Relaxed structures from a DFT study of these cases:
- an antiparallel bilayer of SnS2 in AbC AcB stacking; at -4% biaxial strain, sites lettered from the bottom, anions in capitals
- an antiparallel bilayer of SnS2 midway between AbC AcB and AbC BaC stacking; at -4% biaxial strain, sites lettered from the bottom, anions in capitals
- an antiparallel bilayer of SnS2 in AbC CbA stacking; at -4% biaxial strain, sites lettered from the bottom, anions in capitals
- an antiparallel bilayer of SnS2 sliding from AbC AcB to AbC BaC stacking; at -4% biaxial strain, sites lettered from the bottom, anions in capitals
- an antiparallel bilayer of SnS2 with its upper layer shifted 1/6 of the cell's long diagonal from AbC CbA stacking; at -4% biaxial strain, sites lettered from the bottom, anions in capitals
- an antiparallel bilayer of SnS2 with its upper layer shifted 5/12 of the cell's long diagonal from AbC CbA stacking; at -4% biaxial strain, sites lettered from the bottom, anions in capitals

They can include metastable forms, forms that only their symmetry keeps from distorting, and reference structures, such as a clean host or a free molecule. Many lattices were held, and may come from another functional.

A free-standing sheet (2 S and 1 Sn atoms), relaxed in r2SCAN+rVV10:
3
Lattice="3.0389 -1.7545 0 3.0389 1.7545 0 0 0 17" pbc="T T F"
S 0 0 6.983
Sn 2.026 0 8.5
S 4.052 0 10.017

A free-standing sheet (4 S and 2 Sn atoms), relaxed in r2SCAN+rVV10:
6
Lattice="3.0389 -1.7545 0 3.0389 1.7545 0 0 0 24" pbc="T T F"
S 0 0 7.097
Sn 2.026 0 8.615
S 4.052 0 10.133
S 4.052 0 13.867
Sn 2.026 0 15.385
S 0 0 16.903

A free-standing sheet (4 S and 2 Sn atoms), relaxed in r2SCAN+rVV10 with the layers' lateral shift held:
6
Lattice="3.0389 -1.7545 0 3.0389 1.7545 0 0 0 24" pbc="T T F"
S 0.005 0 7.224
Sn 2.028 0 8.742
S 4.045 0 10.26
S 5.07 0 13.74
Sn 3.037 0 15.258
S 1.009 0 16.776

A free-standing sheet (4 S and 2 Sn atoms), relaxed in r2SCAN+rVV10:
6
Lattice="3.0389 -1.7545 0 3.0389 1.7545 0 0 0 24" pbc="T T F"
S 0 0 7.397
Sn 2.026 0 8.915
S 4.052 0 10.433
S 0 0 13.567
Sn 4.052 0 15.085
S 2.026 0 16.602

A free-standing sheet (4 S and 2 Sn atoms), relaxed in r2SCAN+rVV10 with the layers' lateral shift held:
6
Lattice="3.0389 -1.7545 0 3.0389 1.7545 0 0 0 24" pbc="T T F"
S 6.075 0 7.369
Sn 2.024 0 8.886
S 4.056 0 10.404
S 0.506 0 13.596
Sn 4.559 0 15.114
S 2.533 0 16.631

A free-standing sheet (4 S and 2 Sn atoms), relaxed in r2SCAN+rVV10 with the layers' lateral shift held:
6
Lattice="3.0389 -1.7545 0 3.0389 1.7545 0 0 0 24" pbc="T T F"
S 6.076 0 7.344
Sn 2.025 0 8.862
S 4.054 0 10.38
S 1.015 0 13.62
Sn 5.064 0 15.138
S 3.037 0 16.656

A free-standing sheet (2 S and 1 Sn atoms), relaxed in r2SCAN+rVV10:
3
Lattice="3.0176 -1.7545 0 3.0176 1.7545 0 0 0 17" pbc="T T F"
S 6.033 0 6.979
Sn 2.012 0 8.5
S 4.026 0 10.021

A free-standing sheet (2 S and 1 Sn atoms), relaxed in r2SCAN+rVV10:
3
Lattice="3.0601 -1.7545 0 3.0601 1.7545 0 0 0 17" pbc="T T F"
S 0.002 0 6.987
Sn 2.04 0 8.5
S 4.079 0 10.013

A free-standing sheet (2 S and 1 Sn atoms), relaxed in rev-vdW-DF2:
3
Lattice="3.0563 -1.7645 0 3.0563 1.7645 0 0 0 17" pbc="T T F"
S 0 0 6.964
Sn 2.038 0 8.5
S 4.075 0 10.036

A free-standing sheet (4 S and 2 Sn atoms), relaxed in rev-vdW-DF2:
6
Lattice="3.0563 -1.7645 0 3.0563 1.7645 0 0 0 24" pbc="T T F"
S 0 0 7.1
Sn 2.038 0 8.637
S 4.075 0 10.174
S 4.075 0 13.826
Sn 2.038 0 15.363
S 0 0 16.9

A free-standing sheet (4 S and 2 Sn atoms), relaxed in rev-vdW-DF2 with the layers' lateral shift held:
6
Lattice="3.0563 -1.7645 0 3.0563 1.7645 0 0 0 24" pbc="T T F"
S 0.006 0 7.225
Sn 2.04 0 8.762
S 4.067 0 10.299
S 5.1 0 13.701
Sn 3.054 0 15.238
S 1.014 0 16.775

A free-standing sheet (4 S and 2 Sn atoms), relaxed in rev-vdW-DF2:
6
Lattice="3.0563 -1.7645 0 3.0563 1.7645 0 0 0 24" pbc="T T F"
S 0 0 7.417
Sn 2.038 0 8.953
S 4.075 0 10.491
S 0 0 13.509
Sn 4.075 0 15.047
S 2.038 0 16.583

A free-standing sheet (4 S and 2 Sn atoms), relaxed in rev-vdW-DF2 with the layers' lateral shift held:
6
Lattice="3.0563 -1.7645 0 3.0563 1.7645 0 0 0 24" pbc="T T F"
S 6.108 0 7.384
Sn 2.036 0 8.92
S 4.081 0 10.459
S 0.509 0 13.541
Sn 4.585 0 15.08
S 2.547 0 16.616

A free-standing sheet (4 S and 2 Sn atoms), relaxed in rev-vdW-DF2 with the layers' lateral shift held:
6
Lattice="3.0563 -1.7645 0 3.0563 1.7645 0 0 0 24" pbc="T T F"
S 6.11 0 7.359
Sn 2.037 0 8.895
S 4.079 0 10.434
S 1.022 0 13.566
Sn 5.093 0 15.105
S 3.054 0 16.641

A free-standing sheet (2 S and 1 Sn atoms), relaxed in rev-vdW-DF2:
3
Lattice="3.0349 -1.7645 0 3.0349 1.7645 0 0 0 17" pbc="T T F"
S 6.067 0 6.96
Sn 2.023 0 8.5
S 4.049 0 10.04

A free-standing sheet (2 S and 1 Sn atoms), relaxed in rev-vdW-DF2:
3
Lattice="3.0777 -1.7645 0 3.0777 1.7645 0 0 0 17" pbc="T T F"
S 0.002 0 6.968
Sn 2.052 0 8.5
S 4.101 0 10.032

A free-standing sheet (2 S and 1 Sn atoms), relaxed in optB86b-vdW:
3
Lattice="3.0507 -1.7613 0 3.0507 1.7613 0 0 0 17" pbc="T T F"
S 0 0 6.963
Sn 2.034 0 8.5
S 4.068 0 10.037

A free-standing sheet (4 S and 2 Sn atoms), relaxed in optB86b-vdW:
6
Lattice="3.0507 -1.7613 0 3.0507 1.7613 0 0 0 24" pbc="T T F"
S 0 0 7.1
Sn 2.034 0 8.637
S 4.068 0 10.176
S 4.068 0 13.824
Sn 2.034 0 15.363
S 0 0 16.9

A free-standing sheet (4 S and 2 Sn atoms), relaxed in optB86b-vdW with the layers' lateral shift held:
6
Lattice="3.0507 -1.7613 0 3.0507 1.7613 0 0 0 24" pbc="T T F"
S 0.006 0 7.221
Sn 2.036 0 8.759
S 4.06 0 10.298
S 5.091 0 13.703
Sn 3.049 0 15.241
S 1.013 0 16.779

A free-standing sheet (4 S and 2 Sn atoms), relaxed in optB86b-vdW:
6
Lattice="3.0507 -1.7613 0 3.0507 1.7613 0 0 0 24" pbc="T T F"
S 0 0 7.408
Sn 2.034 0 8.945
S 4.068 0 10.484
S 0 0 13.516
Sn 4.068 0 15.055
S 2.034 0 16.592

A free-standing sheet (4 S and 2 Sn atoms), relaxed in optB86b-vdW with the layers' lateral shift held:
6
Lattice="3.0507 -1.7613 0 3.0507 1.7613 0 0 0 24" pbc="T T F"
S 6.097 0 7.377
Sn 2.032 0 8.914
S 4.074 0 10.453
S 0.508 0 13.547
Sn 4.576 0 15.086
S 2.543 0 16.623

A free-standing sheet (4 S and 2 Sn atoms), relaxed in optB86b-vdW with the layers' lateral shift held:
6
Lattice="3.0507 -1.7613 0 3.0507 1.7613 0 0 0 24" pbc="T T F"
S 6.099 0 7.353
Sn 2.033 0 8.89
S 4.071 0 10.429
S 1.02 0 13.571
Sn 5.084 0 15.11
S 3.048 0 16.647

A free-standing sheet (2 S and 1 Sn atoms), relaxed in optB86b-vdW:
3
Lattice="3.0293 -1.7613 0 3.0293 1.7613 0 0 0 17" pbc="T T F"
S 6.056 0 6.959
Sn 2.02 0 8.5
S 4.042 0 10.041

A free-standing sheet (2 S and 1 Sn atoms), relaxed in optB86b-vdW:
3
Lattice="3.072 -1.7613 0 3.072 1.7613 0 0 0 17" pbc="T T F"
S 0.002 0 6.967
Sn 2.048 0 8.5
S 4.094 0 10.033

A free-standing sheet (2 S and 1 Sn atoms), relaxed in LDA:
3
Lattice="3.0089 -1.7372 0 3.0089 1.7372 0 0 0 17" pbc="T T F"
S 0 0 6.978
Sn 2.006 0 8.5
S 4.012 0 10.022

A free-standing sheet (4 S and 2 Sn atoms), relaxed in LDA:
6
Lattice="3.0089 -1.7372 0 3.0089 1.7372 0 0 0 24" pbc="T T F"
S 0 0 7.145
Sn 2.006 0 8.667
S 4.012 0 10.191
S 4.012 0 13.809
Sn 2.006 0 15.333
S 0 0 16.855

A free-standing sheet (4 S and 2 Sn atoms), relaxed in LDA with the layers' lateral shift held:
6
Lattice="3.0089 -1.7372 0 3.0089 1.7372 0 0 0 24" pbc="T T F"
S 0.005 0 7.284
Sn 2.008 0 8.807
S 4.005 0 10.332
S 5.02 0 13.668
Sn 3.007 0 15.193
S 1 0 16.716

A free-standing sheet (4 S and 2 Sn atoms), relaxed in LDA:
6
Lattice="3.0089 -1.7372 0 3.0089 1.7372 0 0 0 24" pbc="T T F"
S 0 0 7.513
Sn 2.006 0 9.036
S 4.012 0 10.563
S 0 0 13.438
Sn 4.012 0 14.964
S 2.006 0 16.486

A free-standing sheet (4 S and 2 Sn atoms), relaxed in LDA with the layers' lateral shift held:
6
Lattice="3.0089 -1.7372 0 3.0089 1.7372 0 0 0 24" pbc="T T F"
S 6.013 0 7.473
Sn 2.004 0 8.996
S 4.018 0 10.523
S 0.501 0 13.478
Sn 4.514 0 15.004
S 2.507 0 16.526

A free-standing sheet (4 S and 2 Sn atoms), relaxed in LDA with the layers' lateral shift held:
6
Lattice="3.0089 -1.7372 0 3.0089 1.7372 0 0 0 24" pbc="T T F"
S 6.015 0 7.441
Sn 2.005 0 8.964
S 4.016 0 10.49
S 1.007 0 13.51
Sn 5.014 0 15.036
S 3.006 0 16.559

A free-standing sheet (2 S and 1 Sn atoms), relaxed in LDA:
3
Lattice="2.9879 -1.7372 0 2.9879 1.7372 0 0 0 17" pbc="T T F"
S 5.973 0 6.973
Sn 1.992 0 8.5
S 3.987 0 10.027

A free-standing sheet (2 S and 1 Sn atoms), relaxed in LDA:
3
Lattice="3.03 -1.7372 0 3.03 1.7372 0 0 0 17" pbc="T T F"
S 0.003 0 6.982
Sn 2.02 0 8.5
S 4.037 0 10.018

A free-standing sheet (4 S and 2 Sn atoms), relaxed in r2SCAN+rVV10 with the layers' lateral shift held:
6
Lattice="3.0389 -1.7545 0 3.0389 1.7545 0 0 0 24" pbc="T T F"
S 3.038 1.75 7.293
Sn 2.025 -0.002 8.81
S 4.053 0.007 10.329
S 1.015 0.432 13.671
Sn 5.064 0.441 15.19
S 3.038 0.443 16.707
